Relaxed structures from a DFT study of C on Si's site at the 30° Shockley partial in Si (Fd-3m)

They can include metastable forms and reference structures, such as a clean host or a free molecule. Learned potentials proposed many of the starting structures, and made any amorphous part.

The defect in the dipole's cell (CSi575), relaxed in r2SCAN:
576
Lattice="20.5541 -18.8822 0.9265 19.5229 18.8822 -0.7957 0 0 15.3992" pbc="T T T"
Si 11.992 9.034 -0.321
Si 27.572 9.814 -0.263
Si 16.5 5.892 -0.152
Si 25.387 6.667 -0.177
Si 25.365 9.016 -0.185
Si 14.227 9.827 -0.209
Si 14.247 12.201 -0.192
Si 16.553 3.535 -0.085
Si 23.232 3.529 -0.074
Si 23.176 5.882 -0.126
Si 18.727 6.669 -0.123
Si 18.706 9.027 -0.138
Si 20.931 9.807 -0.133
Si 20.937 12.164 -0.104
Si 23.158 12.947 -0.13
Si 16.493 12.963 -0.119
Si 23.189 15.304 -0.063
Si 21.024 2.741 -0.048
Si 16.543 15.323 -0.046
Si 18.787 16.11 -0.019
Si 12.381 -0.412 0.141
Si 18.922 -0.397 0.082
Si 14.554 0.389 0.068
Si 21.128 0.387 0.061
Si 25.783 -2.731 0.24
Si 12.423 -2.78 0.266
Si 28.098 -6.644 0.396
Si 10.29 -6.038 0.436
Si 10.284 -3.729 0.437
Si 30.345 -3.413 0.423
Si 30.328 -5.813 0.491
Si 8.051 -6.735 0.557
Si 5.875 -2.779 0.674
Si 32.606 -2.703 0.839
Si 5.944 -0.396 0.853
Si 3.777 0.407 0.945
Si 39.503 -0.401 1.056
Si 37.297 0.402 1.102
Si 4.06 2.763 1.164
Si 6.329 3.53 1.244
Si 32.813 -0.368 1.301
Si 6.376 5.896 1.318
Si 33.107 3.609 1.438
Si 33.133 5.945 1.481
Si 8.625 6.652 1.516
Si 30.904 2.855 1.639
Si 28.723 6.667 1.581
Si 28.701 9.017 1.617
Si 10.875 9.851 1.573
Si 9.182 -0.626 1.721
Si 10.95 2.694 1.68
Si 13.136 5.882 1.679
Si 26.516 5.885 1.729
Si 15.352 9.043 1.732
Si 24.365 2.742 1.844
Si 13.174 3.518 1.761
Si 26.564 3.534 1.774
Si 19.845 5.882 1.811
Si 15.365 6.677 1.756
Si 22.064 6.662 1.801
Si 22.039 9.016 1.788
Si 17.587 9.816 1.782
Si 24.257 9.796 1.75
Si 24.254 12.145 1.776
Si 17.599 12.177 1.811
Si 19.831 12.957 1.829
Si 28.842 -0.37 1.915
Si 24.526 0.391 1.912
Si 17.684 2.746 1.863
Si 19.903 3.526 1.867
Si 19.875 15.315 1.901
Si 22.103 16.107 1.884
Si 15.603 -0.4 2.042
Si 22.308 -0.397 1.963
Si 11.245 0.366 2.038
Si 17.81 0.392 2.005
Si 17.949 -16.116 2.097
Si 20.179 -15.322 2.079
Si 20.235 -12.964 2.15
Si 20.189 -3.532 2.109
Si 15.728 -2.755 2.127
Si 22.41 -2.749 2.111
Si 15.821 -12.159 2.206
Si 22.466 -12.179 2.166
Si 15.824 -9.81 2.229
Si 22.487 -9.818 2.195
Si 18.04 -9.025 2.192
Si 24.721 -9.037 2.241
Si 18.021 -6.672 2.178
Si 24.714 -6.674 2.219
Si 13.572 -5.911 2.242
Si 20.239 -5.887 2.167
Si 13.529 -3.556 2.192
Si 26.914 -3.52 2.21
Si 11.391 -9.077 2.345
Si 26.945 -5.883 2.295
Si 9.169 -2.887 2.329
Si 29.136 -2.694 2.284
Si 30.895 0.608 2.287
Si 29.201 -9.845 2.398
Si 11.377 -6.736 2.369
Si 31.45 -6.646 2.454
Si 6.945 -5.965 2.502
Si 6.96 -3.624 2.549
Si 33.698 -5.896 2.662
Si 33.744 -3.533 2.744
Si 7.249 0.363 2.7
Si 36.009 -2.768 2.822
Si 2.688 -0.404 2.857
Si 0.488 0.4 2.909
Si 36.276 -0.415 3.048
Si 34.117 0.388 3.151
Si 7.474 2.705 3.151
Si 34.194 2.767 3.313
Si 32.029 6.714 3.425
Si 9.746 3.434 3.535
Si 29.796 3.707 3.537
Si 9.752 5.827 3.475
Si 29.792 6.013 3.541
Si 11.99 9.037 3.529
Si 11.986 6.654 3.575
Si 27.595 9.781 3.578
Si 14.319 2.737 3.727
Si 27.658 2.765 3.707
Si 16.493 5.89 3.698
Si 23.192 5.878 3.72
Si 18.722 6.668 3.726
Si 25.405 6.665 3.666
Si 18.704 9.027 3.71
Si 25.375 9.015 3.661
Si 14.228 9.822 3.651
Si 20.93 9.809 3.715
Si 14.248 12.192 3.678
Si 20.941 12.167 3.743
Si 16.49 12.961 3.743
Si 23.165 12.95 3.716
Si 27.704 0.4 3.822
Si 21.038 2.741 3.798
Si 16.545 3.53 3.765
Si 23.249 3.523 3.771
Si 16.539 15.321 3.825
Si 23.208 15.309 3.78
Si 18.779 16.109 3.845
Si 18.978 -0.393 3.916
Si 25.535 -0.397 3.906
Si 14.443 0.386 3.949
Si 21.19 0.389 3.893
Si 21.263 -16.116 3.997
Si 16.877 -15.312 4.049
Si 23.509 -15.324 4.022
Si 19.066 -2.748 4.024
Si 12.228 -0.431 4.047
Si 16.916 -12.957 4.113
Si 23.571 -12.964 4.095
Si 19.136 -12.172 4.085
Si 19.147 -9.815 4.114
Si 21.371 -9.032 4.117
Si 21.354 -6.675 4.101
Si 16.907 -5.891 4.104
Si 23.58 -5.896 4.128
Si 16.856 -3.538 4.051
Si 23.533 -3.54 4.061
Si 12.417 -2.778 4.123
Si 25.753 -2.744 4.098
Si 25.815 -12.188 4.16
Si 12.511 -9.837 4.245
Si 25.843 -9.819 4.181
Si 14.716 -9.03 4.164
Si 14.697 -6.681 4.155
Si 28.094 -6.657 4.247
Si 28.083 -9.038 4.296
Si 10.247 -5.923 4.291
Si 30.331 -5.835 4.344
Si 10.226 -3.56 4.3
Si 30.344 -3.447 4.278
Si 8.053 -6.748 4.404
Si 5.914 -2.798 4.515
Si 6.116 -0.433 4.638
Si 32.624 -2.728 4.664
Si 3.902 0.389 4.746
Si 30.934 0.607 4.726
Si 39.468 -0.405 4.969
Si 37.271 0.399 5.041
Si 4.076 2.753 5.002
Si 32.979 -0.402 5.053
Si 6.341 3.518 5.076
Si 6.382 5.887 5.159
Si 33.13 3.613 5.259
Si 33.141 5.949 5.326
Si 30.933 2.857 5.376
Si 8.629 6.647 5.361
Si 10.873 9.847 5.427
Si 10.921 2.68 5.544
Si 13.126 5.871 5.531
Si 28.71 6.698 5.515
Si 28.696 9.039 5.51
Si 13.159 3.502 5.614
Si 26.553 3.541 5.635
Si 26.508 5.893 5.594
Si 15.36 6.667 5.609
Si 22.068 6.661 5.643
Si 15.352 9.033 5.587
Si 22.04 9.015 5.633
Si 17.588 9.809 5.633
Si 24.257 9.794 5.596
Si 24.25 12.142 5.627
Si 28.989 -0.359 5.685
Si 17.689 2.747 5.706
Si 24.355 2.742 5.71
Si 19.906 3.527 5.711
Si 19.849 5.882 5.655
Si 17.606 12.169 5.662
Si 19.837 12.954 5.678
Si 19.887 15.312 5.748
Si 22.116 16.106 5.727
Si 15.642 -0.4 5.845
Si 17.842 0.394 5.822
Si 24.473 0.39 5.84
Si 20.175 -15.319 5.939
Si 22.271 -0.399 5.859
Si 17.945 -16.115 5.961
Si 20.233 -12.961 6.005
Si 22.463 -12.174 6.021
Si 22.487 -9.814 6.047
Si 18.04 -9.024 6.044
Si 18.018 -6.671 6.033
Si 20.235 -5.889 6.021
Si 13.538 -3.557 6.04
Si 20.182 -3.534 5.964
Si 15.736 -2.754 5.969
Si 22.4 -2.753 5.968
Si 11.088 0.347 5.987
Si 15.826 -12.154 6.052
Si 15.825 -9.806 6.081
Si 24.721 -9.034 6.094
Si 24.717 -6.67 6.069
Si 13.579 -5.91 6.085
Si 26.95 -5.879 6.142
Si 26.92 -3.511 6.058
Si 29.153 -2.689 6.127
Si 29.2 -9.851 6.248
Si 11.391 -9.072 6.175
Si 11.382 -6.735 6.173
Si 31.443 -6.651 6.314
Si 9.143 -2.878 6.305
Si 6.942 -5.975 6.353
Si 6.944 -3.633 6.424
Si 33.684 -5.885 6.525
Si 33.717 -3.515 6.615
Si 35.98 -2.757 6.684
Si 2.759 -0.406 6.664
Si 0.562 0.398 6.735
Si 7.083 0.391 6.651
Si 9.137 -0.624 6.958
Si 36.109 -0.393 6.96
Si 7.444 2.722 7.021
Si 33.89 0.428 7.095
Si 34.148 2.786 7.175
Si 9.744 5.831 7.33
Si 32.034 6.712 7.275
Si 9.73 3.441 7.391
Si 29.87 3.503 7.406
Si 29.847 5.874 7.401
Si 11.983 6.651 7.426
Si 11.992 9.032 7.378
Si 27.575 9.808 7.44
Si 16.501 5.891 7.547
Si 25.386 6.671 7.519
Si 25.365 9.018 7.513
Si 14.228 9.824 7.501
Si 14.249 12.196 7.528
Si 27.899 0.425 7.65
Si 14.333 2.737 7.573
Si 27.668 2.764 7.558
Si 16.554 3.533 7.613
Si 23.231 3.529 7.624
Si 23.177 5.881 7.573
Si 18.728 6.668 7.574
Si 18.707 9.026 7.561
Si 20.932 9.805 7.564
Si 20.938 12.163 7.595
Si 23.159 12.946 7.568
Si 16.495 12.96 7.587
Si 23.19 15.303 7.635
Si 25.677 -0.394 7.745
Si 21.023 2.741 7.651
Si 16.546 15.319 7.664
Si 18.79 16.108 7.688
Si 21.284 -16.116 7.842
Si 12.382 -0.413 7.839
Si 18.928 -0.396 7.782
Si 14.556 0.389 7.765
Si 21.136 0.387 7.763
Si 16.854 -15.318 7.906
Si 23.525 -15.325 7.863
Si 23.579 -12.965 7.94
Si 19.129 -12.174 7.938
Si 16.846 -3.536 7.904
Si 23.538 -3.533 7.911
Si 19.056 -2.749 7.878
Si 25.766 -2.746 7.949
Si 16.907 -12.96 7.966
Si 25.822 -12.194 8.005
Si 19.146 -9.816 7.965
Si 25.844 -9.824 8.029
Si 14.71 -9.035 8.017
Si 21.371 -9.031 7.969
Si 14.686 -6.684 8.009
Si 21.358 -6.673 7.952
Si 16.897 -5.891 7.957
Si 23.585 -5.892 7.978
Si 12.424 -2.781 7.965
Si 12.496 -9.823 8.096
Si 28.083 -9.039 8.145
Si 28.088 -6.658 8.098
Si 10.29 -6.039 8.136
Si 10.285 -3.73 8.136
Si 30.322 -3.437 8.139
Si 30.321 -5.83 8.2
Si 8.053 -6.739 8.257
Si 5.877 -2.781 8.371
Si 32.581 -2.689 8.542
Si 5.945 -0.398 8.55
Si 3.779 0.407 8.644
Si 39.517 -0.406 8.782
Si 37.316 0.397 8.847
Si 4.06 2.762 8.864
Si 6.329 3.529 8.943
Si 6.375 5.895 9.018
Si 32.754 -0.352 9.068
Si 33.111 3.607 9.146
Si 33.132 5.944 9.183
Si 8.625 6.65 9.216
Si 28.714 6.686 9.323
Si 28.697 9.032 9.338
Si 10.876 9.843 9.274
Si 9.183 -0.626 9.415
Si 10.949 2.693 9.379
Si 30.919 2.827 9.402
Si 13.136 5.881 9.378
Si 26.507 5.9 9.433
Si 15.355 9.036 9.436
Si 24.256 9.796 9.449
Si 24.352 2.745 9.549
Si 13.174 3.517 9.46
Si 26.543 3.552 9.475
Si 19.845 5.881 9.509
Si 15.367 6.672 9.457
Si 22.063 6.663 9.499
Si 22.039 9.016 9.487
Si 17.589 9.813 9.482
Si 24.255 12.145 9.475
Si 17.603 12.173 9.513
Si 19.835 12.954 9.529
Si 24.51 0.393 9.649
Si 17.683 2.745 9.561
Si 19.901 3.526 9.566
Si 19.881 15.311 9.603
Si 22.108 16.105 9.585
Si 15.602 -0.4 9.741
Si 22.297 -0.397 9.681
Si 28.861 -0.37 9.687
Si 11.245 0.366 9.735
Si 17.809 0.392 9.703
Si 17.961 -16.117 9.798
Si 20.187 -15.321 9.78
Si 20.186 -3.532 9.813
Si 15.728 -2.754 9.828
Si 22.406 -2.75 9.818
Si 20.237 -12.963 9.852
Si 15.821 -12.16 9.907
Si 22.467 -12.179 9.868
Si 15.823 -9.81 9.931
Si 22.486 -9.819 9.896
Si 18.04 -9.026 9.893
Si 24.719 -9.039 9.943
Si 18.02 -6.672 9.88
Si 24.71 -6.677 9.92
Si 13.572 -5.909 9.943
Si 20.238 -5.888 9.869
Si 13.529 -3.555 9.892
Si 26.904 -3.527 9.915
Si 26.941 -5.89 9.997
Si 9.169 -2.887 10.027
Si 29.124 -2.706 9.999
Si 29.201 -9.848 10.1
Si 11.39 -9.071 10.05
Si 11.377 -6.732 10.072
Si 31.451 -6.656 10.156
Si 6.945 -5.964 10.201
Si 6.961 -3.624 10.247
Si 30.872 0.622 10.276
Si 33.688 -5.873 10.371
Si 7.251 0.362 10.398
Si 33.716 -3.496 10.457
Si 35.995 -2.768 10.524
Si 2.703 -0.407 10.562
Si 0.509 0.399 10.619
Si 36.238 -0.417 10.778
Si 34.065 0.395 10.896
Si 7.475 2.704 10.851
Si 34.217 2.769 11.007
Si 32.029 6.712 11.126
Si 9.747 3.433 11.235
Si 9.752 5.826 11.175
Si 11.992 9.033 11.229
Si 29.801 3.679 11.268
Si 29.803 5.995 11.268
Si 11.988 6.651 11.276
Si 14.228 9.823 11.348
Si 27.588 9.797 11.287
Si 14.319 2.737 11.427
Si 27.643 2.786 11.397
Si 16.494 5.887 11.398
Si 23.185 5.882 11.421
Si 18.722 6.667 11.426
Si 25.396 6.672 11.37
Si 18.706 9.025 11.41
Si 25.37 9.021 11.364
Si 20.931 9.807 11.415
Si 14.247 12.196 11.372
Si 20.943 12.165 11.443
Si 23.167 12.949 11.416
Si 16.491 12.96 11.441
Si 27.717 0.432 11.542
Si 21.031 2.742 11.5
Si 16.545 3.528 11.466
Si 23.239 3.528 11.474
Si 16.537 15.32 11.519
Si 23.211 15.307 11.481
Si 18.779 16.107 11.542
Si 18.966 -0.394 11.619
Si 25.552 -0.394 11.634
Si 14.441 0.386 11.648
Si 21.174 0.39 11.599
Si 21.27 -16.116 11.699
Si 16.895 -15.311 11.746
Si 23.514 -15.323 11.723
Si 19.061 -2.749 11.726
Si 12.227 -0.43 11.746
Si 16.918 -12.959 11.813
Si 23.574 -12.962 11.796
Si 19.137 -12.17 11.787
Si 19.148 -9.814 11.815
Si 21.372 -9.029 11.819
Si 21.357 -6.673 11.804
Si 16.905 -5.893 11.805
Si 23.584 -5.891 11.831
Si 16.853 -3.54 11.752
Si 23.536 -3.535 11.766
Si 12.416 -2.776 11.823
Si 25.759 -2.737 11.805
Si 25.816 -12.187 11.861
Si 12.509 -9.838 11.947
Si 25.844 -9.818 11.881
Si 14.714 -9.034 11.866
Si 14.695 -6.683 11.857
Si 28.092 -6.659 11.947
Si 28.082 -9.038 11.998
Si 10.246 -5.918 11.993
Si 30.329 -5.853 12.043
Si 10.225 -3.557 12
Si 30.342 -3.474 11.969
Si 8.049 -6.736 12.108
Si 5.916 -2.797 12.214
Si 6.125 -0.433 12.338
Si 32.565 -2.635 12.355
Si 3.915 0.389 12.447
C 30.931 0.645 12.379
Si 39.475 -0.408 12.665
Si 32.641 -0.229 12.699
Si 37.28 0.401 12.735
Si 4.08 2.754 12.703
Si 6.344 3.519 12.777
Si 33.09 3.537 12.939
Si 6.385 5.888 12.859
Si 30.943 2.548 12.955
Si 33.108 5.894 13.019
Si 8.631 6.648 13.062
Si 10.875 9.846 13.127
Si 29.271 -0.199 13.217
Si 10.922 2.68 13.245
Si 13.127 5.871 13.232
Si 28.705 6.704 13.215
Si 28.694 9.044 13.209
Si 13.159 3.502 13.315
Si 26.549 3.544 13.337
Si 26.504 5.895 13.293
Si 15.36 6.666 13.307
Si 22.064 6.663 13.345
Si 15.353 9.031 13.283
Si 22.038 9.016 13.335
Si 17.588 9.808 13.332
Si 24.254 9.795 13.299
Si 24.249 12.143 13.33
Si 17.687 2.747 13.408
Si 24.351 2.746 13.408
Si 19.903 3.528 13.413
Si 19.846 5.883 13.357
Si 17.607 12.168 13.359
Si 19.838 12.953 13.376
Si 19.887 15.311 13.445
Si 22.117 16.106 13.425
Si 15.636 -0.4 13.546
Si 17.834 0.394 13.524
Si 24.458 0.393 13.541
Si 20.181 -15.315 13.64
Si 22.259 -0.401 13.558
Si 17.953 -16.113 13.662
Si 20.238 -12.956 13.705
Si 15.801 -12.189 13.749
Si 22.47 -12.165 13.721
Si 22.497 -9.801 13.747
Si 18.03 -9.038 13.744
Si 18.012 -6.681 13.733
Si 20.23 -5.894 13.721
Si 13.536 -3.558 13.741
Si 20.179 -3.538 13.664
Si 15.733 -2.755 13.669
Si 22.397 -2.754 13.67
Si 11.088 0.347 13.688
Si 15.811 -9.831 13.779
Si 24.734 -9.012 13.793
Si 24.742 -6.64 13.769
Si 13.577 -5.911 13.785
Si 26.984 -5.829 13.84
Si 26.977 -3.439 13.753
Si 29.238 -2.573 13.794
Si 29.202 -9.85 13.948
Si 11.39 -9.071 13.875
Si 11.38 -6.734 13.873
Si 31.445 -6.653 14.011
Si 9.142 -2.876 14.007
Si 6.938 -5.966 14.056
Si 6.942 -3.628 14.126
Si 33.679 -5.862 14.203
Si 33.704 -3.481 14.281
Si 35.973 -2.752 14.37
Si 2.766 -0.406 14.36
Si 0.571 0.399 14.426
Si 7.085 0.391 14.353
Si 36.056 -0.384 14.602
Si 9.138 -0.623 14.663
Si 33.815 0.444 14.706
Si 7.445 2.722 14.722
Si 34.141 2.786 14.869
Si 29.902 3.423 14.998
Si 9.745 5.832 15.029
Si 32.03 6.696 14.965
Si 9.731 3.442 15.092
Si 29.86 5.819 15.05
Si 11.984 6.653 15.127
Si 27.974 0.421 15.238
Si 27.684 2.753 15.243
Si 14.333 2.737 15.274
Si 25.719 -0.385 15.395
Si 21.286 -16.115 15.542
Si 16.849 -15.319 15.6
Si 23.527 -15.323 15.563
Si 23.582 -12.962 15.639
Si 19.127 -12.174 15.636
Si 21.363 -6.67 15.649
Si 16.844 -3.539 15.603
Si 23.552 -3.526 15.606
Si 19.052 -2.751 15.577
Si 16.903 -12.963 15.663
Si 25.824 -12.189 15.703
Si 19.147 -9.816 15.663
Si 25.85 -9.817 15.727
Si 14.706 -9.042 15.713
Si 21.372 -9.028 15.667
Si 14.683 -6.69 15.707
Si 16.894 -5.894 15.656
Si 23.592 -5.884 15.676
Si 12.494 -9.835 15.791
Si 28.087 -9.03 15.843
